Relaxed point defects in Zn2OS (I-42d)

Each is one defect in a periodic cell, named by the atoms that it adds and removes. Nearby atoms may have rearranged, and its site needn't be the most stable one. Unless it was free, the lattice is the bulk crystal's, which may come from another functional.

Li in place of one Zn atom (LiO16S16Zn31, charge +1), relaxed in r2SCAN:
64
Lattice="-9.9163 0 0 0 -9.9163 0 -4.9581 -4.9581 9.9008" pbc="T T T"
O -9.903 -4.936 0.007
S -2.515 -2.525 0.019
S -7.412 -2.434 0.024
S -7.326 -7.975 0.441
Li -9.56 -8.658 1.232
Zn -3.905 -8.678 1.235
Zn -8.893 -3.72 1.232
Zn -4.069 -3.715 1.234
Zn -0.974 -1.272 1.187
Zn -5.871 -1.193 1.22
Zn -5.862 -6.246 1.254
Zn -0.975 -6.158 1.273
S -7.343 -9.374 2.019
S -7.411 -5.005 2.439
S -2.52 -4.917 2.449
S -2.438 -9.939 2.487
O -9.991 -7.353 2.53
O -4.838 -7.41 2.489
O -9.908 -2.503 2.451
O -5.004 -2.448 2.479
Zn -3.719 -11.427 3.696
Zn -11.153 -8.381 3.707
Zn -6.128 -8.293 3.713
Zn -8.695 -6.479 3.698
Zn -3.657 -6.429 3.738
Zn -11.209 -3.463 3.69
Zn -6.194 -3.493 3.703
Zn -8.853 -11.666 3.868
O -12.386 -12.367 4.943
S -9.829 -9.917 4.892
S -5.02 -9.927 4.894
O -7.416 -7.416 4.941
S -9.919 -4.92 4.938
O -12.378 -7.444 4.964
S -4.932 -4.94 4.974
O -7.434 -2.498 4.951
Zn -3.476 -8.672 6.13
Zn -6.446 -11.187 6.211
Zn -11.399 -11.128 6.156
Zn -8.34 -8.681 6.175
Zn -11.402 -6.201 6.185
Zn -6.446 -6.192 6.187
Zn -8.443 -3.731 6.236
Zn -3.383 -3.72 6.188
O -12.389 -9.905 7.414
O -7.425 -9.946 7.423
S -9.891 -7.462 7.393
S -4.952 -7.474 7.423
O -12.375 -4.981 7.427
O -7.431 -4.957 7.405
S -9.979 -12.385 7.475
S -4.877 -12.405 7.469
Zn -13.815 -10.656 8.489
Zn -8.619 -5.978 8.638
Zn -11.082 -14.027 8.655
Zn -6.205 -13.931 8.66
Zn -8.676 -10.883 8.67
Zn -11.155 -8.909 8.667
Zn -6.246 -8.927 8.673
Zn -13.654 -5.913 8.674
O -5.034 -5.035 9.833
S -7.399 -12.372 9.881
O -9.96 -9.949 9.89
O -9.797 -4.993 9.886

Li in place of one Zn atom (LiO32S32Zn63, charge -1), relaxed in r2SCAN:
128
Lattice="0 -9.9163 -9.9008 -9.9163 0 -9.9008 9.9163 0 -9.9008" pbc="T T T"
Zn -1.233 -8.39 -25.996
O 2.474 -7.442 -24.759
Zn -3.455 -8.672 -23.508
Zn 1.504 -8.683 -23.533
Zn -1.508 -6.192 -23.524
S -4.963 -7.443 -22.268
S -0.001 -7.439 -22.282
S 0.002 -2.478 -22.271
Zn 3.72 -8.951 -21.044
Zn -6.241 -8.915 -20.989
Zn -1.244 -8.946 -21.041
Zn -3.725 -5.927 -21.042
Zn 1.236 -5.925 -21.042
Zn -1.243 -3.983 -21.042
S -2.482 -7.438 -19.8
S 2.478 -7.439 -19.803
O -0.003 -4.96 -19.803
O 4.954 -4.959 -19.804
S -2.49 -2.489 -19.795
S -7.465 -7.45 -19.747
Li -9.167 -8.664 -18.554
Zn -4.008 -8.676 -18.563
Zn 0.966 -8.676 -18.562
Zn 5.937 -8.674 -18.562
Zn -5.949 -6.216 -18.592
Zn -0.973 -6.194 -18.562
Zn 3.991 -6.196 -18.561
Zn -3.996 -3.725 -18.559
Zn 0.969 -3.706 -18.571
Zn -0.946 -1.22 -18.587
S -7.468 -9.901 -17.379
S 2.479 -9.915 -17.325
O -4.96 -7.434 -17.327
O -0.001 -7.436 -17.325
O 4.956 -7.436 -17.324
O 9.874 -7.408 -17.288
S -2.481 -4.96 -17.319
S 2.476 -4.959 -17.327
S -7.431 -4.95 -17.319
O -0.001 -2.478 -17.335
O 4.96 -2.481 -17.325
S -2.478 -0.004 -17.327
Zn -6.242 -8.436 -16.136
Zn -1.243 -8.406 -16.086
Zn 3.719 -8.402 -16.082
Zn -8.69 -6.497 -16.122
Zn -3.732 -6.476 -16.088
Zn 1.24 -6.468 -16.083
Zn 6.202 -6.464 -16.088
Zn -6.202 -3.443 -16.083
Zn -1.231 -3.433 -16.096
Zn 3.714 -3.439 -16.089
Zn -3.713 -1.509 -16.093
Zn 1.273 -1.482 -16.126
S -4.963 -9.91 -14.86
O -2.483 -7.438 -14.851
S -0.004 -4.956 -14.854
S 4.95 -4.959 -14.851
O -2.478 -2.481 -14.851
S -0.008 -0.011 -14.858
S -0.001 -9.914 -14.846
O 2.477 -7.439 -14.846
O 7.426 -7.436 -14.843
S -4.957 -4.957 -14.848
O 2.474 -2.484 -14.849
O 7.434 -2.48 -14.85
S -4.961 -0.004 -14.848
Zn -3.457 -8.679 -13.616
Zn 1.505 -8.671 -13.594
Zn -6.481 -6.205 -13.629
Zn -1.51 -6.2 -13.61
Zn 3.446 -6.2 -13.602
Zn -8.414 -3.715 -13.611
Zn -3.444 -3.719 -13.613
Zn 1.507 -3.718 -13.612
Zn 6.463 -3.719 -13.614
Zn -6.477 -1.229 -13.596
Zn -1.51 -1.237 -13.614
Zn 3.445 -1.237 -13.627
O 2.476 -9.91 -12.369
S -4.964 -7.432 -12.38
S -0.009 -7.431 -12.37
O -7.44 -4.964 -12.383
O -2.478 -4.957 -12.375
O 2.474 -4.956 -12.379
O 7.434 -4.959 -12.381
S -4.956 -2.479 -12.378
S -0.004 -2.482 -12.373
S 4.949 -2.479 -12.378
O -2.483 0 -12.375
O 2.477 0.001 -12.382
O 7.423 -0.002 -12.386
Zn -1.236 -8.968 -11.13
Zn 1.272 -5.96 -11.103
Zn -3.716 -5.928 -11.134
Zn -6.203 -3.992 -11.142
Zn -1.231 -4.005 -11.127
Zn 3.712 -3.999 -11.137
Zn -3.731 -0.959 -11.133
Zn 1.24 -0.969 -11.142
Zn 6.201 -0.974 -11.137
Zn -8.689 -0.935 -11.101
S -2.479 -7.433 -9.902
O 0.001 -4.961 -9.894
O 4.961 -4.954 -9.904
S -7.432 -2.486 -9.908
S -2.481 -2.478 -9.908
S 2.476 -2.478 -9.9
O -4.96 -0.002 -9.9
O -0.002 0 -9.902
O 4.958 0.001 -9.902
O 9.869 -0.032 -9.941
Zn -3.997 -3.711 -8.666
Zn 0.968 -3.73 -8.655
Zn -0.974 -1.243 -8.664
Zn 3.993 -1.24 -8.665
Zn -0.946 -6.218 -8.641
Zn -5.952 -1.219 -8.635
S -2.49 -4.951 -7.433
O -0.003 -2.477 -7.425
O 4.956 -2.478 -7.424
S -2.481 0.001 -7.428
Zn -1.244 -3.455 -6.186
Zn -3.725 -1.51 -6.185
Zn 1.235 -1.512 -6.182
S 0.005 -4.956 -4.956
O 2.478 -2.471 -4.943
Zn -1.511 -1.245 -3.704

One O vacancy (O15S16Zn32, charge +2), loosely relaxed in r2SCAN:
63
Lattice="-9.9163 0 0 0 -9.9163 0 -4.9581 -4.9581 9.9008" pbc="T T T"
S -2.472 -7.424 0.033
O -9.917 -4.962 0.015
S -7.443 -2.499 0.04
Zn -4.021 -8.69 1.218
Zn -5.901 -6.208 1.222
Zn -4.018 -3.73 1.235
Zn -5.89 -1.238 1.216
Zn -0.963 -6.172 1.265
Zn -8.95 -3.761 1.269
Zn -8.626 -8.349 1.587
Zn -1.293 -1.581 1.583
S -7.425 -9.965 2.484
S -2.483 -9.871 2.477
O -4.969 -7.464 2.458
S -7.399 -4.96 2.466
S -2.507 -4.963 2.467
O -9.914 -2.57 2.55
O -4.946 -2.463 2.462
O -9.916 -7.356 2.556
Zn -8.704 -11.434 3.743
Zn -3.736 -11.416 3.723
Zn -11.136 -8.401 3.75
Zn -6.176 -8.411 3.731
Zn -3.742 -6.488 3.701
Zn -6.177 -3.427 3.709
Zn -8.614 -6.391 3.781
Zn -11.213 -3.521 3.786
O -7.427 -12.385 4.941
S -4.958 -9.917 4.946
O -2.496 -7.447 4.939
S -9.913 -4.956 4.946
S -4.958 -4.956 4.939
O -2.488 -12.377 4.951
S -9.915 -9.915 4.958
O -7.423 -7.448 4.954
Zn -11.352 -6.258 6.11
Zn -8.483 -3.66 6.115
Zn -3.445 -3.734 6.146
Zn -11.447 -11.13 6.189
Zn -6.464 -11.137 6.168
Zn -8.383 -8.697 6.187
Zn -3.46 -8.694 6.165
Zn -6.475 -6.171 6.152
O -12.312 -4.956 7.334
O -7.521 -4.956 7.345
S -9.92 -12.361 7.426
S -4.917 -12.39 7.411
O -12.421 -9.905 7.432
O -7.418 -9.93 7.432
S -9.913 -7.471 7.426
S -5.007 -7.442 7.411
Zn -6.525 -13.584 8.316
Zn -13.297 -6.249 8.308
Zn -11.117 -13.915 8.622
Zn -8.706 -5.925 8.63
Zn -13.645 -10.855 8.677
Zn -8.675 -10.86 8.667
Zn -11.155 -8.977 8.662
Zn -6.19 -8.983 8.675
S -12.383 -12.409 9.85
O -9.917 -9.921 9.897
S -7.459 -7.437 9.858
O -9.914 -4.962 9.877

One S vacancy (O16S15Zn32, charge +2), relaxed in r2SCAN:
63
Lattice="-9.9163 0 0 0 -9.9163 0 -4.9581 -4.9581 9.9008" pbc="T T T"
O -4.956 -4.958 0.006
Zn -8.971 -8.67 1.206
Zn -5.898 -6.222 1.234
Zn -0.982 -6.173 1.202
Zn -8.928 -3.739 1.206
Zn -4.016 -3.695 1.236
Zn -5.969 -1.199 1.242
Zn -0.942 -1.249 1.202
Zn -3.944 -8.717 1.25
O -4.942 -7.476 2.467
O -9.902 -7.414 2.472
S -7.416 -4.951 2.461
S -2.501 -4.97 2.458
O -9.927 -2.503 2.474
O -4.976 -2.441 2.464
S -7.548 -9.897 2.561
S -2.362 -9.932 2.565
Zn -11.345 -8.121 3.52
Zn -8.486 -1.787 3.521
Zn -3.742 -11.417 3.704
Zn -6.169 -8.417 3.711
Zn -8.652 -6.436 3.707
Zn -3.769 -6.445 3.699
Zn -11.182 -3.48 3.703
Zn -6.151 -3.469 3.698
S -4.955 -9.917 4.948
O -7.411 -7.423 4.933
S -9.92 -4.958 4.937
S -4.955 -4.954 4.943
O -2.496 -2.485 4.931
O -2.489 -7.417 4.957
O -7.426 -2.498 4.957
Zn -6.434 -11.181 6.189
Zn -3.482 -8.649 6.188
Zn -11.415 -6.177 6.186
Zn -6.442 -6.143 6.192
Zn -3.467 -3.764 6.19
Zn -8.419 -3.745 6.177
Zn -11.705 -11.341 6.367
Zn -8.117 -8.485 6.369
S -9.896 -12.277 7.325
S -9.927 -7.552 7.328
S -4.947 -12.418 7.429
O -12.422 -9.904 7.417
O -7.411 -9.929 7.417
S -4.968 -7.412 7.429
O -7.477 -4.973 7.42
O -12.355 -4.941 7.422
Zn -11.111 -13.859 8.642
Zn -8.715 -5.967 8.646
Zn -6.22 -13.933 8.653
Zn -13.657 -10.905 8.688
Zn -8.666 -10.862 8.69
Zn -11.162 -8.974 8.685
Zn -6.172 -8.926 8.687
Zn -13.609 -5.899 8.657
O -9.913 -14.87 9.895
S -12.379 -12.401 9.899
S -7.44 -12.41 9.894
O -4.955 -9.914 9.895
S -12.391 -7.424 9.888
S -7.452 -7.434 9.897
O -4.956 -4.958 9.882

One Zn vacancy (O16S16Zn31, charge -2), loosely relaxed in r2SCAN:
63
Lattice="-9.9163 0 0 0 -9.9163 0 -4.9581 -4.9581 9.9008" pbc="T T T"
O -4.954 -9.912 0.004
S -2.458 -7.432 0.002
O -9.905 -4.964 0.012
S -2.499 -2.49 0.015
S -7.519 -7.476 0.104
Zn -3.976 -8.675 1.241
Zn -5.972 -6.248 1.184
Zn -8.937 -3.717 1.241
Zn -4.018 -3.72 1.24
Zn -0.892 -1.171 1.203
Zn -0.884 -6.266 1.27
Zn -5.977 -1.191 1.286
S -7.52 -9.874 2.374
S -2.46 -9.92 2.476
O -4.955 -7.44 2.474
S -2.498 -4.952 2.457
S -7.409 -4.936 2.489
O -9.912 -2.471 2.462
O -4.966 -2.473 2.478
O -10.013 -7.274 2.672
Zn -6.267 -8.463 3.627
Zn -8.624 -11.367 3.653
Zn -3.702 -11.432 3.692
Zn -11.128 -8.392 3.714
Zn -8.661 -6.455 3.719
Zn -3.712 -6.478 3.705
Zn -11.153 -3.447 3.682
Zn -6.196 -3.426 3.73
S -4.96 -9.918 4.905
O -12.391 -2.484 4.948
O -7.435 -12.373 4.961
S -9.919 -9.939 4.959
O -7.418 -7.44 4.953
O -2.494 -7.437 4.976
S -4.95 -4.954 4.963
S -9.913 -4.903 4.971
Zn -11.406 -11.182 6.197
Zn -6.45 -11.131 6.182
Zn -8.404 -8.681 6.163
Zn -3.454 -8.713 6.171
Zn -11.416 -6.182 6.177
Zn -6.459 -6.21 6.205
Zn -8.414 -3.687 6.201
Zn -3.441 -3.711 6.211
S -4.96 -12.371 7.416
O -12.392 -9.939 7.412
O -7.437 -9.91 7.425
S -4.956 -7.495 7.4
S -9.909 -7.439 7.416
O -12.379 -4.956 7.424
O -7.455 -4.957 7.402
S -9.919 -12.396 7.471
Zn -11.154 -8.97 8.647
Zn -6.17 -13.916 8.667
Zn -13.579 -10.942 8.721
Zn -8.658 -10.882 8.686
Zn -6.191 -8.952 8.693
Zn -13.623 -5.945 8.653
Zn -8.669 -5.915 8.678
Zn -11.229 -13.85 8.753
O -5.056 -5.124 9.703
O -9.92 -9.923 9.895
S -12.371 -7.461 9.882

One Zn vacancy (O16S16Zn31, charge -1, atomic moments summing to 0.7 μB), relaxed in r2SCAN:
63
Lattice="-9.9163 0 0 0 -9.9163 0 -4.9581 -4.9581 9.9008" pbc="T T T"
O -9.902 -4.983 0.023
O -4.985 -4.969 0.007
S -7.423 -2.48 -0.001
S -2.49 -2.509 0.015
O -4.92 -0.019 0.002
S -7.436 -7.595 0.117
Zn -3.954 -8.683 1.242
Zn -5.941 -6.23 1.233
Zn -8.939 -3.72 1.238
Zn -4.028 -3.707 1.241
Zn -0.904 -1.166 1.186
Zn -0.923 -6.258 1.279
Zn -5.964 -1.185 1.275
S -7.493 -9.74 2.325
O -9.909 -2.459 2.447
S -2.453 -9.924 2.48
O -4.927 -7.434 2.477
S -7.421 -4.954 2.484
S -2.508 -4.935 2.459
O -4.989 -2.459 2.478
O -10.006 -7.267 2.657
Zn -8.667 -11.339 3.621
Zn -3.707 -11.428 3.686
Zn -11.125 -8.388 3.7
Zn -6.219 -8.391 3.674
Zn -8.679 -6.451 3.744
Zn -3.694 -6.468 3.719
Zn -11.159 -3.429 3.675
Zn -6.202 -3.437 3.731
O -2.479 -12.386 4.944
O -7.462 -12.343 4.922
S -4.982 -9.924 4.897
S -9.905 -9.925 4.96
O -2.495 -7.463 4.975
O -7.421 -7.424 4.966
S -4.957 -4.955 4.965
S -9.926 -4.888 4.971
Zn -11.421 -11.168 6.189
Zn -6.459 -11.14 6.184
Zn -8.389 -8.672 6.185
Zn -3.451 -8.726 6.186
Zn -11.416 -6.206 6.159
Zn -6.458 -6.195 6.221
Zn -8.42 -3.677 6.188
Zn -3.43 -3.723 6.188
S -4.943 -12.383 7.413
O -7.442 -9.927 7.43
S -4.963 -7.51 7.399
S -9.916 -7.444 7.417
O -12.386 -4.981 7.407
O -7.462 -4.936 7.399
S -9.956 -12.385 7.49
O -12.405 -9.967 7.459
Zn -13.647 -5.954 8.635
Zn -11.163 -13.971 8.689
Zn -6.174 -13.91 8.672
Zn -13.617 -10.968 8.75
Zn -8.665 -10.874 8.697
Zn -6.19 -8.972 8.692
Zn -11.164 -8.949 8.66
Zn -8.641 -5.945 8.665
O -5.046 -5.106 9.708
S -7.425 -12.387 9.897

One interstitial O atom (O17S16Zn32, charge -2), loosely relaxed in r2SCAN:
65
Lattice="-9.9163 0 0 0 -9.9163 0 -4.9581 -4.9581 9.9008" pbc="T T T"
O -9.928 -2.489 0.075
Zn -8.969 -8.666 1.228
Zn -3.964 -8.66 1.242
Zn -5.965 -6.229 1.237
Zn -0.974 -6.225 1.228
Zn -8.933 -3.621 1.215
Zn -0.994 -1.346 1.222
Zn -5.819 -1.204 1.248
Zn -4.122 -3.766 1.258
S -7.446 -9.932 2.457
S -2.459 -9.947 2.467
O -9.922 -7.441 2.496
O -4.971 -7.449 2.476
S -2.494 -4.957 2.461
S -7.47 -4.934 2.462
O -4.966 -2.48 2.544
O -9.926 -2.482 2.727
Zn -3.677 -11.47 3.725
Zn -11.138 -8.439 3.709
Zn -6.214 -8.43 3.696
Zn -3.726 -6.466 3.692
Zn -8.7 -6.444 3.703
Zn -6.248 -3.411 3.727
Zn -8.678 -11.396 3.775
Zn -11.159 -3.501 3.777
S -4.962 -9.959 4.893
O -2.49 -7.462 4.895
O -7.442 -7.426 4.898
S -4.972 -4.929 4.892
O -7.429 -12.369 5.005
S -9.9 -9.882 5.001
S -9.937 -5.004 5.006
O -12.407 -2.516 5.002
Zn -3.442 -8.74 6.121
Zn -6.496 -6.148 6.126
Zn -11.401 -11.19 6.186
Zn -6.459 -11.097 6.237
Zn -8.332 -8.652 6.214
Zn -11.517 -6.236 6.211
Zn -3.47 -3.783 6.23
Zn -8.442 -3.688 6.187
S -4.969 -7.445 7.173
S -9.928 -7.447 7.33
S -4.968 -12.404 7.384
O -12.395 -9.945 7.394
O -12.45 -5.018 7.449
O -7.463 -4.948 7.394
S -9.928 -12.403 7.46
O -7.399 -9.869 7.457
Zn -6.209 -13.892 8.637
Zn -13.649 -10.915 8.64
Zn -11.088 -9.005 8.602
Zn -8.767 -5.889 8.607
Zn -11.242 -13.952 8.656
Zn -8.616 -10.852 8.656
Zn -6.049 -8.716 8.864
Zn -13.804 -6.183 8.861
O -9.918 -14.786 9.891
O -4.99 -14.722 9.884
S -12.401 -12.403 9.897
S -7.453 -12.397 9.894
O -14.863 -10.088 9.889
O -9.931 -10.014 9.892
S -12.078 -7.452 9.883
S -7.768 -7.434 9.889

One interstitial O atom (O17S16Zn32, charge -1, atomic moments summing to 0.8 μB), relaxed in r2SCAN:
65
Lattice="-9.9163 0 0 0 -9.9163 0 -4.9581 -4.9581 9.9008" pbc="T T T"
S -7.414 -7.446 0.002
S -2.526 -7.441 0.006
O -4.967 -4.994 0.004
O -9.936 -2.484 0.084
Zn -3.998 -8.686 1.249
Zn -8.955 -8.647 1.225
Zn -5.946 -6.205 1.247
Zn -0.99 -6.235 1.225
Zn -4.026 -3.75 1.248
Zn -5.902 -1.219 1.244
Zn -8.993 -3.696 1.262
Zn -0.943 -1.276 1.272
S -7.466 -9.932 2.466
S -2.46 -9.942 2.47
O -9.924 -7.438 2.486
O -4.974 -7.448 2.481
S -2.475 -4.959 2.474
S -7.47 -4.935 2.47
O -4.96 -2.483 2.476
O -9.923 -2.487 2.708
Zn -3.691 -11.473 3.708
Zn -11.13 -8.432 3.712
Zn -6.223 -8.426 3.703
Zn -3.72 -6.476 3.7
Zn -8.706 -6.449 3.707
Zn -6.231 -3.407 3.708
Zn -8.685 -11.397 3.791
Zn -11.158 -3.494 3.79
S -4.963 -9.961 4.891
O -2.473 -7.456 4.911
O -7.455 -7.431 4.912
S -4.972 -4.93 4.888
O -7.426 -12.379 4.991
S -9.909 -9.882 5.011
S -9.935 -5.006 5.014
O -2.499 -2.509 4.99
Zn -3.43 -8.744 6.113
Zn -6.507 -6.143 6.12
Zn -11.414 -11.191 6.186
Zn -6.457 -11.117 6.222
Zn -8.352 -8.654 6.222
Zn -11.489 -6.244 6.232
Zn -3.475 -3.772 6.215
Zn -8.436 -3.69 6.186
S -4.965 -7.444 7.18
S -4.965 -12.403 7.398
O -12.398 -9.943 7.401
S -9.921 -7.452 7.412
O -12.452 -5.009 7.447
O -7.455 -4.944 7.404
S -9.928 -12.401 7.455
O -7.398 -9.885 7.453
Zn -11.133 -9.008 8.626
Zn -8.719 -5.884 8.627
Zn -11.217 -13.954 8.651
Zn -6.225 -13.867 8.651
Zn -13.626 -10.935 8.65
Zn -8.639 -10.849 8.658
Zn -6.031 -8.821 8.748
Zn -13.817 -6.069 8.754
O -9.925 -14.85 9.898
O -4.987 -14.724 9.885
O -14.862 -10.079 9.887
S -12.259 -7.448 9.863
S -7.591 -7.439 9.859

One interstitial S atom (O16S17Zn32, charge -2), loosely relaxed in r2SCAN:
65
Lattice="-9.9163 0 0 0 -9.9163 0 -4.9581 -4.9581 9.9008" pbc="T T T"
O -0.041 -0.038 0.064
Zn -0.937 -6.064 1.143
Zn -9 -8.663 1.24
Zn -4.023 -8.665 1.227
Zn -5.85 -6.285 1.155
Zn -8.127 -3.773 1.183
Zn -4.041 -3.727 1.225
S -10.221 -3.593 1.263
Zn -5.847 -1.168 1.289
Zn -0.951 -1.331 1.409
O -9.95 -7.385 2.432
S -7.485 -9.946 2.475
S -2.571 -9.839 2.487
O -5.05 -7.533 2.474
S -2.682 -5.083 2.481
O -4.98 -2.462 2.526
S -7.162 -5.101 2.615
O -10.405 -1.773 3.306
Zn -11.18 -3.49 3.579
Zn -3.691 -11.405 3.734
Zn -6.261 -8.457 3.74
Zn -11.19 -8.37 3.688
Zn -3.838 -6.574 3.707
Zn -8.711 -6.49 3.702
Zn -6.13 -3.401 3.844
Zn -8.695 -11.281 3.94
S -9.955 -4.968 4.889
O -7.421 -12.371 5.011
S -5.01 -9.94 4.997
O -2.553 -7.452 4.956
O -7.416 -7.396 4.952
S -4.968 -5.053 4.977
O -2.572 -2.524 4.975
S -9.88 -9.622 5.087
Zn -11.353 -11.163 5.947
Zn -11.484 -6.202 6.133
Zn -3.435 -3.821 6.128
Zn -3.488 -8.691 6.206
Zn -6.472 -6.191 6.249
Zn -8.441 -3.735 6.154
Zn -6.45 -11.151 6.34
Zn -8.319 -8.551 6.298
S -5.005 -12.642 7.313
O -12.359 -9.968 7.317
S -9.947 -12.377 7.352
O -7.466 -9.879 7.443
S -9.93 -7.328 7.365
O -12.419 -4.999 7.432
O -7.499 -4.956 7.411
S -4.977 -7.445 7.489
Zn -13.608 -11.068 8.399
Zn -11.057 -9.014 8.473
Zn -11.208 -13.871 8.606
Zn -8.639 -10.916 8.633
Zn -8.803 -5.826 8.649
Zn -6.254 -13.957 8.719
Zn -13.684 -5.93 8.722
Zn -6.177 -8.918 8.843
O -5.243 -10.532 9.288
S -12.1 -7.335 9.728
O -9.938 -9.953 9.826
O -9.998 -14.773 9.891
S -12.425 -12.406 9.877
S -7.506 -12.442 9.899
S -7.675 -7.322 9.875

One interstitial S atom (O16S17Zn32, charge -1, atomic moments summing to 0.8 μB), loosely relaxed in r2SCAN:
65
Lattice="-9.9163 0 0 0 -9.9163 0 -4.9581 -4.9581 9.9008" pbc="T T T"
O -0.035 -0.03 0.026
Zn -9.006 -8.671 1.239
Zn -4.004 -8.676 1.224
Zn -5.837 -6.289 1.161
Zn -0.999 -6.104 1.214
Zn -8.065 -3.736 1.229
Zn -4.041 -3.729 1.237
S -10.162 -3.614 1.304
Zn -1.012 -1.306 1.262
Zn -5.838 -1.163 1.293
O -9.955 -7.402 2.448
S -7.479 -9.936 2.466
S -2.546 -9.875 2.47
O -5.018 -7.531 2.473
S -2.7 -5.069 2.529
O -4.971 -2.462 2.524
S -7.15 -5.106 2.625
O -10.257 -1.949 3.056
Zn -3.698 -11.398 3.732
Zn -11.206 -8.381 3.687
Zn -6.247 -8.447 3.721
Zn -3.852 -6.561 3.745
Zn -8.711 -6.48 3.691
Zn -11.245 -3.495 3.673
Zn -6.099 -3.42 3.849
Zn -8.652 -11.315 3.892
O -7.434 -7.419 4.939
S -9.95 -4.964 4.894
O -7.418 -12.393 4.994
O -2.545 -12.407 4.984
S -4.995 -9.925 4.98
S -9.934 -9.752 5.023
O -2.547 -7.461 4.955
S -4.952 -5.023 5.038
Zn -11.411 -11.152 6.087
Zn -11.49 -6.197 6.134
Zn -3.495 -8.678 6.214
Zn -8.378 -8.62 6.207
Zn -6.508 -6.201 6.234
Zn -3.434 -3.764 6.184
Zn -8.446 -3.731 6.156
Zn -6.457 -11.156 6.271
S -9.932 -7.378 7.321
S -4.995 -12.539 7.367
S -9.948 -12.39 7.381
O -12.383 -9.935 7.373
O -7.484 -9.904 7.4
O -12.407 -4.983 7.436
O -7.499 -4.949 7.413
S -4.993 -7.444 7.482
Zn -13.618 -10.997 8.499
Zn -11.05 -8.999 8.512
Zn -11.205 -13.874 8.641
Zn -8.65 -10.917 8.635
Zn -8.821 -5.853 8.605
Zn -6.248 -13.941 8.688
Zn -6.276 -8.908 8.731
Zn -13.673 -5.931 8.694
O -5.203 -10.344 9.446
S -12.102 -7.319 9.735
O -9.925 -9.95 9.842
S -7.681 -7.347 9.828
O -9.971 -14.792 9.886
S -12.43 -12.392 9.897
S -7.483 -12.426 9.897

One interstitial Zn atom (O16S16Zn33, charge +2), loosely relaxed in r2SCAN:
65
Lattice="-9.9163 0 0 0 -9.9163 0 -4.9581 -4.9581 9.9008" pbc="T T T"
O -0.049 -4.897 0.093
Zn -8.909 -8.69 1.233
Zn -3.998 -8.688 1.228
Zn -5.897 -6.242 1.218
Zn -8.582 -3.738 1.234
Zn -4.134 -3.733 1.232
Zn -1.237 -3.726 1.211
Zn -5.9 -1.211 1.242
Zn -0.977 -1.062 1.21
Zn -0.968 -6.39 1.254
O -9.974 -2.561 2.368
S -7.46 -9.96 2.463
S -2.513 -9.934 2.48
O -9.909 -7.5 2.502
O -4.967 -7.475 2.472
S -7.351 -5.03 2.544
S -2.536 -4.974 2.541
O -4.968 -2.476 2.478
Zn -8.691 -11.454 3.698
Zn -3.741 -11.438 3.737
Zn -11.168 -8.451 3.736
Zn -6.23 -8.444 3.7
Zn -8.688 -6.507 3.718
Zn -6.165 -3.45 3.745
Zn -3.825 -6.601 3.806
Zn -11.161 -3.447 3.923
S -9.943 -9.978 4.928
S -4.966 -9.91 4.941
O -7.438 -7.457 4.935
O -7.452 -2.497 4.914
O -2.515 -12.378 4.998
O -2.479 -7.461 4.951
S -9.905 -4.994 4.955
S -4.938 -4.965 4.975
Zn -6.48 -11.171 6.131
Zn -8.438 -8.699 6.117
Zn -11.44 -11.155 6.233
Zn -3.448 -8.708 6.185
Zn -11.455 -6.21 6.195
Zn -6.49 -6.21 6.165
Zn -8.407 -3.713 6.163
Zn -3.472 -3.713 6.237
S -9.924 -12.422 7.414
S -4.985 -12.354 7.428
O -7.482 -9.952 7.358
O -12.41 -9.913 7.445
S -9.9 -7.449 7.383
S -4.938 -7.419 7.405
O -12.394 -4.956 7.427
O -7.44 -4.957 7.401
Zn -6.228 -8.941 8.418
Zn -8.79 -5.807 8.545
Zn -6.21 -13.887 8.62
Zn -8.697 -10.904 8.624
Zn -11.119 -8.959 8.617
Zn -11.193 -13.874 8.666
Zn -13.658 -10.864 8.656
Zn -13.639 -5.903 8.653
S -12.314 -7.393 9.83
S -7.511 -7.432 9.812
O -9.929 -14.855 9.884
O -4.953 -14.835 9.86
S -12.426 -12.36 9.9
S -7.461 -12.397 9.885
O -9.921 -9.942 9.877

O in place of one Zn atom (O17S16Zn31, charge -2), loosely relaxed in r2SCAN:
64
Lattice="-9.9163 0 0 0 -9.9163 0 -4.9581 -4.9581 9.9008" pbc="T T T"
O -4.916 -9.9 0.007
S -2.443 -7.4 0.026
O -4.944 -4.973 0.011
O -9.887 -4.948 0.027
S -2.589 -2.559 0.042
S -7.37 -2.505 0.016
S -7.465 -7.461 0.077
Zn -3.96 -8.655 1.243
Zn -5.943 -6.254 1.186
Zn -0.861 -6.253 1.281
Zn -4.055 -3.754 1.308
Zn -8.916 -3.712 1.259
Zn -5.934 -1.172 1.307
Zn -1.116 -1.373 1.443
S -7.492 -9.853 2.379
O -4.932 -7.425 2.486
S -2.483 -4.954 2.493
S -7.378 -4.938 2.485
O -9.902 -2.526 2.536
O -4.958 -2.463 2.526
S -2.52 -9.894 2.565
O -9.995 -7.269 2.677
Zn -8.603 -11.343 3.645
Zn -6.249 -8.444 3.628
Zn -11.106 -8.384 3.724
Zn -8.615 -6.471 3.705
Zn -3.699 -6.478 3.731
Zn -3.742 -11.418 3.779
Zn -11.156 -3.492 3.768
Zn -6.192 -3.434 3.756
S -4.972 -9.861 4.949
O -12.381 -12.382 4.979
O -7.422 -12.347 4.952
S -9.889 -9.917 4.965
O -12.389 -7.433 4.988
O -7.389 -7.425 4.97
S -9.844 -4.917 4.964
S -4.932 -4.946 4.983
Zn -11.344 -6.193 6.135
Zn -11.394 -11.146 6.208
Zn -6.465 -11.093 6.178
Zn -3.442 -8.675 6.211
Zn -8.382 -8.65 6.187
Zn -6.441 -6.189 6.225
Zn -8.398 -3.655 6.189
Zn -3.434 -3.706 6.238
O -12.248 -4.916 7.347
S -4.955 -12.314 7.377
O -12.375 -9.917 7.43
O -7.408 -9.872 7.444
S -9.897 -7.434 7.431
O -7.463 -4.934 7.38
S -9.875 -12.35 7.464
S -4.914 -7.43 7.453
Zn -6.212 -13.816 8.603
Zn -13.416 -5.956 8.578
Zn -11.156 -13.823 8.729
Zn -13.568 -10.935 8.726
Zn -8.621 -10.845 8.698
Zn -11.124 -8.974 8.667
Zn -6.161 -8.912 8.717
Zn -8.637 -5.904 8.677
O -14.33 -14.518 9.582
O -5.674 -5.468 9.695
